Relaxed structures from a DFT study of interstitial H near the interface of amorphous HfO2 on amorphous In3GaZn2O8

They can include metastable forms and reference structures, such as a clean host or a free molecule. Learned potentials proposed many of the starting structures, and made any amorphous part.

A periodic cell (Ga10HHf40In30O160Zn20, charge +1), relaxed in r2SCAN:
261
Lattice="11 0 0 0 11 0 0 0 26.6804" pbc="T T T"
O 4.344 5.726 0.333
In 1.725 9.247 0.277
O 5.064 10.995 0.525
Ga 0.841 4.073 0.746
O 3.473 8.249 0.736
O 10.514 5.386 0.914
In 9.629 1.823 0.953
Zn 5.056 1.869 1.069
O 0.405 7.776 1.135
O 6.99 5.292 1.435
Zn 6.908 7.389 1.431
O 7.426 9.634 1.483
O 8.858 7.331 1.6
In 9.628 9.379 1.802
O 0.575 2.607 1.916
O 0.715 10.194 1.932
In 1.869 0.943 2.016
O 1.938 5.03 2.005
In 4.857 9.494 1.97
In 3.658 6.489 2.112
Zn 7.221 0.405 2.252
In 8.877 5.254 2.327
O 3.56 2.157 2.405
Ga 0.733 6.445 2.41
O 9.239 0.395 2.484
O 6.398 2.254 2.517
Zn 5.915 4.106 2.465
O 9.128 3.19 2.756
O 5.383 7.596 2.771
O 3.136 10.402 2.968
Zn 3.015 3.78 3.311
O 2.121 7.312 3.314
O 4.586 5.006 3.485
O 5.803 10.693 3.544
O 10.515 5.884 3.672
Zn 4.285 0.875 3.796
In 1.568 9.224 3.753
Zn 7.746 2.401 3.948
O 10.287 9.076 3.905
In 10.972 3.41 3.965
O 0.692 1.291 4.244
O 7.891 5.624 4.226
In 9.968 0.119 4.518
In 5.77 6.57 4.66
In 9.244 7.365 4.666
O 1.849 3.868 4.837
O 8.026 0.674 4.946
O 7.283 8.077 4.913
In 6.65 9.936 5.328
O 3.521 1.385 5.44
O 7.05 3.079 5.65
O 9.784 3.659 5.646
O 3.865 6.889 5.747
Ga 8.078 4.641 5.83
O 1.878 9.184 5.823
In 1.552 1.341 6.194
In 2.609 5.248 6.21
O 6.301 5.467 6.342
O 4.751 9.717 6.36
O 10.716 0.087 6.523
O 9.891 7.979 6.542
Ga 3.404 8.441 6.603
Ga 4.254 0.441 6.847
Zn 5.482 3.574 6.822
In 7.637 1.437 6.939
Zn 0.313 9.209 6.967
O 7.475 10.366 7.211
O 5.572 1.57 7.407
O 8.789 5.359 7.422
O 0.997 5.566 7.438
O 3.799 4.172 7.482
In 10.539 4.02 7.664
O 2.719 0.398 7.836
O 0.84 2.333 7.924
Ga 9.114 7.107 7.915
O 9.068 2.326 8.093
Zn 6.448 6.033 8.137
O 2.982 8.105 8.423
In 10.331 0.592 8.564
O 7.521 7.595 8.742
O 6.353 4.046 8.777
O 0.536 9.755 8.874
Zn 1.381 6.687 8.969
In 7.035 9.73 9.104
O 10.372 7.037 9.263
Zn 5.409 1.334 9.405
Zn 2.102 2.068 9.364
In 2.65 9.978 9.438
In 4.347 4.447 9.513
O 4.913 10.418 9.61
O 7.271 1.157 9.731
O 5.326 6.395 9.747
O 9.084 10.036 9.734
In 8.017 3.333 9.757
O 10.024 4.258 9.797
O 3.986 2.458 9.909
O 2.681 5.624 10.163
Ga 10.525 8.792 10.264
O 10.419 1.228 10.522
In 3.718 7.389 10.581
O 2.27 0.533 10.73
O 1.295 7.861 10.72
Ga 9.786 5.931 10.767
In 6.99 7.101 11.005
O 6.598 9.129 11.136
O 1.633 3.021 11.165
O 7.982 5.288 11.152
In 8.542 0.559 11.273
O 9.151 7.678 11.333
In 10.598 3.047 11.615
O 3.474 9.163 11.56
Ga 5.102 10.154 11.583
O 8.459 2.713 11.793
Zn 0.744 0.383 11.866
In 3.508 1.937 11.939
In 2.013 4.861 12.049
O 4.027 4.07 12.135
O 10.861 9.662 12.063
O 10.841 5.25 12.174
O 5.418 0.941 12.265
O 5.321 6.843 12.464
In 1.427 8.312 12.765
Zn 8.174 4.336 12.866
H 6.027 3.258 13.106
In 9.177 8.784 13.12
O 8.075 10.674 13.055
O 10.787 1.506 13.157
Ga 4.811 5.274 13.223
O 2.457 6.49 13.37
O 2.575 0.988 13.567
O 6.326 4.047 13.587
O 5.169 9.855 13.634
O 1.206 3.91 13.924
O 10.747 7.524 13.892
O 7.711 7.686 14.03
Zn 5.852 8.053 13.952
Hf 6.359 0.387 14.229
O 9.196 4.666 14.412
Hf 0.047 5.617 14.4
Zn 3.36 10.377 14.357
Zn 9.758 0.724 14.702
Hf 1.162 2.043 14.697
O 2.247 8.773 14.694
O 4.389 5.324 15.009
O 5.231 1.968 15.054
O 8.061 0.418 15.422
Hf 3.117 7.01 15.402
O 0.46 10.955 15.389
Zn 8.318 6.743 15.548
O 10.407 2.449 15.662
O 4.9 7.985 15.655
Hf 5.79 3.901 15.8
O 1.519 5.855 15.916
O 5.794 10.76 16.145
O 2.467 2.419 16.215
O 7.482 2.815 16.346
O 6.981 5.436 16.327
O 10.025 5.978 16.259
O 3.082 10.755 16.298
Hf 9.24 3.902 16.428
Hf 1.335 9.753 16.682
Hf 4.324 1.223 16.837
O 7.638 7.943 17.037
Hf 5.803 8.939 17.197
Hf 7.792 0.942 17.339
O 4.691 3.426 17.332
O 2.493 7.851 17.299
O 10.791 8.305 17.382
O 0.107 4.112 17.608
Hf 0.639 6.436 17.696
O 9.479 10.698 17.673
Hf 1.979 3.329 17.916
O 8.613 4.663 18.213
O 5.934 1.286 18.298
O 9.219 2.09 18.268
Hf 7.076 6.034 18.326
Hf 9.03 8.821 18.34
O 5.293 7.388 18.407
O 4.486 9.905 18.519
O 7.214 10.039 18.502
O 1.279 10.681 18.48
O 3.359 1.901 18.658
O 2.179 5.174 18.739
O 0.881 2.137 19.13
Hf 10.472 0.567 19.253
O 5.975 4.825 19.318
Hf 10.033 3.683 19.449
Hf 3.595 8.153 19.375
Hf 5.242 3.007 19.456
O 10.667 5.875 19.514
O 8.328 7.194 19.486
O 1.477 7.714 19.737
O 10.003 9.486 20.003
Hf 5.894 10.698 20.036
Hf 2.498 0.679 20.083
O 6.827 2.445 20.506
O 4.514 1.04 20.718
O 9.817 1.946 20.724
O 8.698 4.511 20.735
Hf 1.52 5.778 20.66
O 3.619 6.584 20.663
O 2.712 9.709 20.729
O 5.08 9.038 20.906
O 0.635 0.184 21.012
O 0.477 3.994 21.045
O 4.288 3.693 21.14
Hf 9.284 6.355 21.149
Hf 0.699 9.075 21.199
O 7.333 10.655 21.378
O 2.298 1.927 21.712
O 0.096 6.981 21.889
Hf 7.49 3.481 22.009
Hf 0.317 2.142 22.094
O 8.024 7.619 22.099
Hf 4.396 5.496 22.222
O 6.41 5.2 22.389
O 2.258 5.635 22.547
Hf 3.904 9.13 22.594
Hf 4.148 2.146 22.655
Hf 8.203 9.533 22.674
O 1.961 8.562 22.823
O 10.219 9.402 22.802
O 4.195 0.028 23.115
O 8.856 5.365 23.09
O 6.188 2.353 23.258
O 8.895 2.609 23.29
O 4.802 7.365 23.278
O 4.033 4.048 23.623
O 0.604 0.668 23.734
O 0.44 3.246 23.822
Hf 7.26 6.586 23.811
Hf 1.351 6.867 23.839
O 7.272 8.647 24.274
O 8.613 10.92 24.266
Hf 9.728 4.197 24.549
O 3.214 1.83 24.561
Hf 7.517 1.703 24.695
Hf 10.508 10.243 24.7
O 6.131 0.182 24.933
O 10.93 5.904 24.909
O 3.743 9.191 24.862
O 5.756 5.785 25.002
O 2.803 6.297 25.06
O 0.587 8.497 25.249
Hf 4.125 0.111 25.267
Hf 1.179 1.884 25.28
O 8.052 3.504 25.509
O 8.402 6.265 25.505
Hf 3.866 4.302 25.596
Hf 4.486 7.374 25.598
Hf 7.282 9.88 26.085
O 10.846 0.554 26.215
O 10.605 3.114 26.202
O 9.291 9.141 26.226
O 5.305 3.128 26.336
O 2.176 3.502 26.288
Zn 6.762 4.683 26.309
Hf 10.033 7.106 26.358
O 2.387 0.304 26.519
O 6.04 8.28 26.567
O 7.922 0.954 26.661

A periodic cell (Ga10HHf40In30O160Zn20, charge -1), relaxed in r2SCAN:
261
Lattice="11 0 0 0 11 0 0 0 26.6804" pbc="T T T"
O 4.351 5.735 0.322
In 1.728 9.244 0.259
O 5.055 0.018 0.519
Ga 0.851 4.078 0.742
O 3.481 8.259 0.72
O 10.515 5.388 0.911
In 9.636 1.832 0.955
Zn 5.065 1.883 1.088
O 0.407 7.784 1.124
O 7.012 5.299 1.426
Zn 6.908 7.387 1.415
O 7.415 9.655 1.472
O 8.856 7.341 1.575
In 9.612 9.39 1.791
O 0.59 2.609 1.916
O 0.7 10.215 1.896
In 1.888 0.953 1.978
O 1.946 5.055 1.978
In 4.866 9.511 1.957
In 3.66 6.507 2.1
Zn 7.219 0.425 2.265
In 8.889 5.269 2.347
O 3.571 2.164 2.426
Ga 0.735 6.456 2.406
O 9.23 0.407 2.483
O 6.435 2.286 2.503
Zn 5.93 4.128 2.464
O 9.147 3.203 2.769
O 5.388 7.612 2.75
O 3.126 10.41 2.933
Zn 3.03 3.804 3.307
O 2.118 7.348 3.287
O 4.6 5.03 3.466
O 5.785 10.722 3.535
O 10.505 5.94 3.666
In 1.525 9.254 3.703
Zn 4.234 0.854 3.844
O 10.254 9.097 3.885
Zn 7.744 2.447 3.979
In 10.992 3.387 3.998
O 7.885 5.642 4.238
O 0.676 1.285 4.273
In 9.932 0.132 4.53
In 5.759 6.608 4.664
In 9.231 7.389 4.678
O 1.85 3.979 4.788
O 7.275 8.126 4.866
O 7.999 0.717 4.96
In 6.633 9.974 5.332
O 3.478 1.355 5.487
O 9.789 3.697 5.645
O 7.042 3.123 5.684
O 3.823 6.949 5.668
O 1.821 9.323 5.755
Ga 8.077 4.676 5.864
In 1.523 1.162 6.245
In 2.587 5.308 6.223
O 4.728 9.736 6.32
O 6.303 5.544 6.361
O 10.638 0.06 6.534
Ga 3.334 8.502 6.525
O 9.883 7.967 6.556
Ga 4.241 0.435 6.915
Zn 5.479 3.622 6.877
In 7.61 1.466 6.996
Zn 0.306 9.196 7.007
O 7.445 10.389 7.214
O 5.54 1.609 7.407
O 3.806 4.282 7.498
O 8.802 5.347 7.455
O 0.991 5.587 7.474
In 10.575 4.015 7.681
O 2.708 0.299 7.891
O 0.849 2.286 7.921
Ga 9.113 7.091 7.942
O 9.08 2.376 8.083
Zn 6.326 6.093 8.175
O 2.796 8.126 8.249
In 10.296 0.619 8.585
O 7.498 7.603 8.727
O 6.308 4.115 8.788
O 0.467 9.797 8.882
Zn 1.439 6.764 8.999
In 7.01 9.725 9.112
O 10.365 7.081 9.297
Zn 5.398 1.36 9.434
Zn 2.082 1.974 9.389
In 2.611 9.814 9.531
In 4.286 4.491 9.562
O 4.97 10.425 9.571
O 7.274 1.28 9.664
In 8.019 3.445 9.757
O 10.084 4.283 9.798
O 5.242 6.458 9.831
O 9.024 10.089 9.752
O 3.947 2.471 9.874
O 2.624 5.68 10.238
Ga 10.471 8.851 10.297
O 10.42 1.258 10.538
O 2.285 0.479 10.741
O 1.274 8.036 10.728
Ga 9.801 5.95 10.776
In 7.001 7.096 10.961
O 8.003 5.306 11.063
In 8.491 0.69 11.249
O 1.631 2.979 11.22
In 3.757 7.193 11.168
O 6.611 9.109 11.174
O 9.129 7.707 11.381
O 3.524 9.171 11.531
Ga 5.119 10.156 11.558
In 10.575 3.079 11.655
O 8.472 2.816 11.776
Zn 0.741 0.41 11.868
In 3.56 1.939 11.933
O 4.069 4.113 12.057
In 2.031 4.808 12.116
O 10.774 9.723 12.114
O 5.424 0.912 12.197
O 10.866 5.283 12.18
O 5.457 6.765 12.568
In 1.283 8.339 12.815
Zn 8.075 4.443 12.978
O 8.045 10.807 12.999
O 2.629 6.621 13.149
O 10.809 1.532 13.187
In 9.079 8.845 13.159
Ga 5.03 5.081 13.262
O 2.6 0.997 13.559
O 5.129 9.869 13.635
H 8.096 6.175 13.73
O 6.394 3.996 13.775
O 10.663 7.509 13.893
O 1.261 3.936 13.965
Zn 5.886 8.085 13.952
Hf 6.394 0.353 14.217
Zn 3.346 10.369 14.329
O 9.433 4.196 14.394
Hf 10.925 5.567 14.379
O 7.637 8.527 14.555
Zn 9.819 0.683 14.714
Hf 1.202 2.05 14.686
O 2.247 8.736 14.681
O 4.318 5.261 14.981
O 5.228 1.871 15.095
Hf 3.155 6.961 15.335
O 0.495 10.832 15.33
O 8.102 0.463 15.404
Zn 8.134 6.75 15.357
O 4.902 7.941 15.654
O 10.548 2.272 15.828
Hf 5.845 3.848 15.755
O 1.469 5.91 15.795
O 2.506 2.359 16.218
O 9.94 5.892 16.198
O 5.88 10.726 16.196
O 6.938 5.428 16.342
O 3.116 10.697 16.289
O 7.502 2.785 16.416
Hf 9.319 3.768 16.418
Hf 1.374 9.692 16.651
Hf 4.37 1.16 16.843
O 7.668 7.822 17.119
Hf 5.878 8.874 17.16
Hf 7.81 0.88 17.323
O 4.68 3.365 17.34
O 2.525 7.784 17.287
O 10.814 8.236 17.371
O 0.165 4.104 17.593
Hf 0.625 6.359 17.616
O 9.511 10.646 17.657
Hf 2.053 3.28 17.902
O 8.66 4.613 18.204
O 5.968 1.24 18.33
O 9.253 2.042 18.276
Hf 7.14 5.975 18.309
Hf 9.062 8.764 18.329
O 5.313 7.356 18.401
O 4.529 9.862 18.503
O 7.259 9.985 18.509
O 1.307 10.641 18.47
O 3.382 1.851 18.676
O 2.202 5.158 18.699
O 0.911 2.115 19.119
Hf 10.507 0.531 19.222
O 5.999 4.796 19.323
Hf 3.623 8.115 19.309
Hf 5.268 2.983 19.425
Hf 10.072 3.649 19.433
O 10.699 5.847 19.505
O 8.371 7.155 19.513
O 1.503 7.703 19.749
O 10.031 9.454 20
Hf 5.923 10.666 20.012
Hf 2.524 0.64 20.079
O 6.848 2.431 20.513
Hf 1.55 5.765 20.616
O 3.644 6.557 20.633
O 4.544 1.005 20.726
O 9.853 1.916 20.718
O 8.747 4.475 20.741
O 2.75 9.681 20.724
O 5.122 9.017 20.913
O 0.664 0.159 21.004
O 0.516 3.971 21.036
O 4.303 3.668 21.126
Hf 9.317 6.327 21.138
Hf 0.728 9.051 21.18
O 7.364 10.645 21.364
O 2.325 1.9 21.707
O 0.118 6.964 21.888
Hf 7.505 3.472 21.996
Hf 0.347 2.127 22.071
O 8.058 7.601 22.102
Hf 4.412 5.476 22.187
O 6.425 5.194 22.376
O 2.279 5.625 22.523
Hf 4.171 2.128 22.634
Hf 3.93 9.118 22.566
Hf 8.226 9.518 22.654
O 1.983 8.549 22.82
O 10.239 9.392 22.799
O 4.214 0.014 23.113
O 8.863 5.349 23.093
O 6.204 2.348 23.262
O 8.907 2.597 23.289
O 4.814 7.349 23.271
O 4.05 4.04 23.61
O 0.627 0.657 23.727
O 0.45 3.235 23.811
Hf 7.268 6.581 23.796
Hf 1.364 6.852 23.807
O 7.277 8.646 24.258
O 8.624 10.91 24.254
Hf 9.742 4.189 24.538
O 3.227 1.824 24.55
Hf 7.537 1.7 24.685
Hf 10.521 10.24 24.684
O 6.144 0.181 24.931
O 10.943 5.897 24.901
O 3.753 9.188 24.858
O 5.769 5.777 24.998
O 2.814 6.288 25.044
O 0.593 8.492 25.237
Hf 4.136 0.108 25.255
Hf 1.189 1.884 25.267
O 8.067 3.501 25.506
O 8.409 6.275 25.494
Hf 3.878 4.304 25.58
Hf 4.495 7.37 25.579
Hf 7.296 9.88 26.068
O 10.849 0.565 26.198
O 10.62 3.119 26.201
O 9.301 9.145 26.217
O 5.31 3.139 26.345
O 2.189 3.5 26.283
Zn 6.775 4.68 26.305
Hf 10.042 7.105 26.348
O 2.389 0.304 26.505
O 7.941 0.955 26.647
O 6.049 8.284 26.55

A periodic cell (Ga10HHf40In30O160Zn20, net moment 1 μB), relaxed in r2SCAN:
261
Lattice="11 0 0 0 11 0 0 0 26.6804" pbc="T T T"
O 4.331 5.722 0.32
In 1.72 9.255 0.277
O 5.061 10.989 0.502
Ga 0.826 4.077 0.74
O 3.468 8.247 0.719
In 9.611 1.828 0.944
O 10.497 5.385 0.896
Zn 5.044 1.863 1.06
O 0.404 7.767 1.119
O 6.973 5.288 1.424
Zn 6.896 7.387 1.42
O 7.42 9.638 1.468
O 8.847 7.328 1.568
In 9.618 9.376 1.8
O 0.546 2.611 1.893
O 0.703 10.19 1.919
In 1.839 0.953 2.05
O 1.923 5.023 2.011
In 4.843 9.495 1.962
In 3.649 6.48 2.104
Zn 7.221 0.392 2.279
In 8.862 5.258 2.315
O 3.542 2.167 2.386
Ga 0.726 6.448 2.408
O 9.233 0.395 2.47
O 6.375 2.239 2.515
Zn 5.91 4.098 2.468
O 9.103 3.191 2.738
O 5.376 7.593 2.753
O 3.13 10.407 2.956
Zn 3.003 3.774 3.336
O 2.117 7.318 3.3
O 4.572 5.001 3.475
O 5.797 10.676 3.537
O 10.508 5.869 3.663
Zn 4.3 0.889 3.768
In 1.561 9.229 3.753
Zn 7.736 2.4 3.942
O 10.275 9.065 3.896
In 10.948 3.426 3.955
O 0.699 1.298 4.207
O 7.877 5.617 4.213
In 9.975 0.119 4.51
In 5.757 6.564 4.649
In 9.24 7.359 4.681
O 8.023 0.667 4.932
O 1.833 3.83 4.875
O 7.272 8.06 4.925
In 6.652 9.927 5.329
O 3.545 1.429 5.408
O 7.03 3.069 5.644
O 9.762 3.651 5.646
O 3.861 6.879 5.747
Ga 8.057 4.635 5.82
O 1.876 9.172 5.817
In 1.561 1.442 6.161
In 2.595 5.246 6.232
O 6.278 5.443 6.326
O 4.744 9.727 6.349
O 10.735 0.126 6.509
O 9.884 7.994 6.556
Ga 3.405 8.44 6.584
Ga 4.252 0.46 6.806
Zn 5.46 3.56 6.826
In 7.639 1.434 6.925
Zn 0.308 9.236 6.944
O 7.484 10.362 7.213
O 5.574 1.563 7.415
O 8.768 5.371 7.411
O 0.958 5.575 7.431
O 3.782 4.165 7.504
In 10.504 4.024 7.67
O 2.715 0.451 7.795
O 0.833 2.361 7.937
Ga 9.098 7.114 7.918
O 9.044 2.332 8.112
Zn 6.424 6.026 8.107
O 2.971 8.13 8.409
In 10.345 0.616 8.549
O 7.494 7.595 8.734
O 6.347 4.057 8.795
O 0.538 9.769 8.857
Zn 1.31 6.641 8.989
In 7.036 9.75 9.113
O 10.319 7.043 9.304
Zn 5.399 1.301 9.401
Zn 2.104 2.095 9.376
In 2.643 10.033 9.369
In 4.34 4.44 9.541
O 4.873 10.384 9.619
O 7.259 1.106 9.746
O 5.281 6.408 9.706
O 9.095 10.017 9.748
In 7.995 3.325 9.781
O 9.994 4.27 9.815
O 3.994 2.443 9.905
O 2.651 5.618 10.151
Ga 10.544 8.799 10.245
O 10.441 1.231 10.514
In 3.65 7.436 10.454
O 2.307 0.53 10.731
O 1.29 7.856 10.705
Ga 9.743 5.923 10.821
In 6.946 7.081 10.913
O 6.586 9.114 11.137
O 1.649 3.021 11.186
O 7.954 5.276 11.228
In 8.567 0.538 11.271
O 9.097 7.666 11.393
In 10.609 3.062 11.614
O 3.477 9.098 11.65
Ga 5.08 10.121 11.587
O 8.485 2.665 11.784
Zn 0.776 0.408 11.851
In 3.563 1.955 11.948
O 10.897 9.676 12.028
O 4.05 4.094 12.082
In 2.049 4.87 12.063
O 10.86 5.261 12.181
O 5.415 0.888 12.253
O 5.383 6.788 12.482
In 1.449 8.344 12.758
Zn 8.099 4.169 12.941
In 9.227 8.84 13.103
O 8.096 10.622 13.063
O 10.799 1.502 13.155
Ga 5.003 5.141 13.207
O 2.226 6.47 13.458
H 7.757 6.771 13.453
O 2.602 0.994 13.563
O 5.205 9.857 13.674
O 6.424 4.161 13.796
O 1.214 3.905 13.936
O 10.696 7.59 13.93
Zn 5.702 8.015 13.929
O 7.695 7.54 14.042
Hf 6.343 0.446 14.221
O 9.253 4.676 14.413
Hf 0.103 5.658 14.383
Zn 3.373 10.381 14.358
Zn 9.784 0.719 14.71
Hf 1.185 2.047 14.681
O 2.274 8.771 14.699
O 4.33 5.332 14.956
O 5.208 1.969 15.08
O 8.057 0.502 15.385
Hf 3.111 6.967 15.397
O 0.469 10.926 15.372
O 10.437 2.42 15.678
Zn 8.362 6.713 15.719
O 4.896 7.98 15.677
Hf 5.821 3.948 15.762
O 1.537 5.831 15.966
O 2.462 2.41 16.22
O 5.828 10.784 16.155
O 10.073 5.987 16.269
O 3.103 10.76 16.298
O 7.5 2.869 16.362
Hf 9.299 3.894 16.415
O 6.901 5.53 16.399
Hf 1.363 9.752 16.673
Hf 4.328 1.254 16.835
O 7.664 8.045 16.975
Hf 5.799 8.97 17.196
Hf 7.784 0.975 17.321
O 4.663 3.449 17.338
O 2.504 7.85 17.315
O 10.799 8.325 17.387
O 0.123 4.115 17.619
Hf 0.66 6.463 17.723
O 9.469 10.728 17.653
Hf 2.005 3.348 17.91
O 8.621 4.689 18.185
O 5.934 1.308 18.292
O 9.224 2.112 18.259
Hf 9.035 8.854 18.336
Hf 7.05 6.034 18.38
O 5.321 7.417 18.431
O 4.486 9.922 18.524
O 7.214 10.062 18.517
O 1.281 10.693 18.469
O 3.355 1.911 18.666
O 2.186 5.187 18.761
O 0.892 2.152 19.128
Hf 10.477 0.592 19.233
Hf 5.222 3.012 19.444
Hf 10.03 3.704 19.44
O 5.969 4.834 19.38
Hf 3.595 8.169 19.374
O 10.666 5.888 19.517
O 8.336 7.225 19.471
O 1.469 7.723 19.733
O 10.004 9.518 19.995
Hf 5.899 10.722 20.04
Hf 2.492 0.691 20.08
O 6.817 2.44 20.492
O 4.508 1.058 20.714
O 9.812 1.962 20.709
O 8.674 4.534 20.708
Hf 1.516 5.786 20.668
O 3.618 6.61 20.668
O 2.709 9.717 20.721
O 5.084 9.062 20.91
O 0.631 0.198 21.004
O 0.461 4.01 21.049
O 4.267 3.702 21.133
Hf 9.283 6.367 21.146
Hf 0.695 9.09 21.194
O 7.329 10.677 21.389
O 2.288 1.939 21.709
O 0.092 6.994 21.887
Hf 7.485 3.481 21.988
Hf 0.306 2.151 22.091
O 8.013 7.625 22.083
Hf 4.396 5.502 22.215
O 6.407 5.199 22.386
O 2.257 5.645 22.547
Hf 4.138 2.158 22.649
Hf 3.903 9.136 22.592
Hf 8.201 9.538 22.667
O 1.958 8.572 22.814
O 10.216 9.407 22.79
O 4.176 0.038 23.104
O 8.858 5.376 23.069
O 6.181 2.36 23.237
O 8.893 2.616 23.267
O 4.807 7.368 23.269
O 4.03 4.059 23.615
O 0.595 0.676 23.725
O 0.436 3.255 23.812
Hf 7.253 6.59 23.804
Hf 1.346 6.88 23.838
O 8.612 10.926 24.249
O 7.271 8.651 24.261
Hf 9.722 4.205 24.538
O 3.209 1.846 24.555
Hf 7.511 1.704 24.676
Hf 10.502 10.247 24.696
O 3.75 9.194 24.845
O 6.123 0.186 24.91
O 10.926 5.909 24.897
O 5.752 5.788 24.995
O 2.797 6.304 25.05
O 0.584 8.503 25.239
Hf 4.114 0.117 25.257
Hf 1.169 1.886 25.279
O 8.036 3.512 25.479
O 8.401 6.26 25.484
Hf 3.856 4.298 25.589
Hf 4.482 7.375 25.593
Hf 7.272 9.89 26.077
O 10.834 0.557 26.204
O 10.588 3.115 26.181
O 9.282 9.143 26.207
O 5.294 3.122 26.32
O 2.158 3.515 26.275
Zn 6.748 4.675 26.302
Hf 10.025 7.111 26.349
O 2.375 0.307 26.495
O 6.04 8.278 26.548
O 7.914 0.96 26.632
